Relaxed structures from a DFT study of gaseous BH2Me; name: methylborane

They can include metastable forms and fragments. An ion may have rearranged or come apart. Learned potentials proposed many of the starting structures.

The cation of BH2Me (1 B, 1 C and 5 H atoms, charge +1, doublet), relaxed in ωB97X-D3(BJ):
7
pbc="F F F"
B 0.154 0.523 0.725
H -0.364 1.486 0.154
H 0.647 0.332 1.775
C -0.11 -0.423 -0.554
H 0.973 -0.651 -0.652
H -0.725 -1.126 0.047
H -0.575 -0.141 -1.494
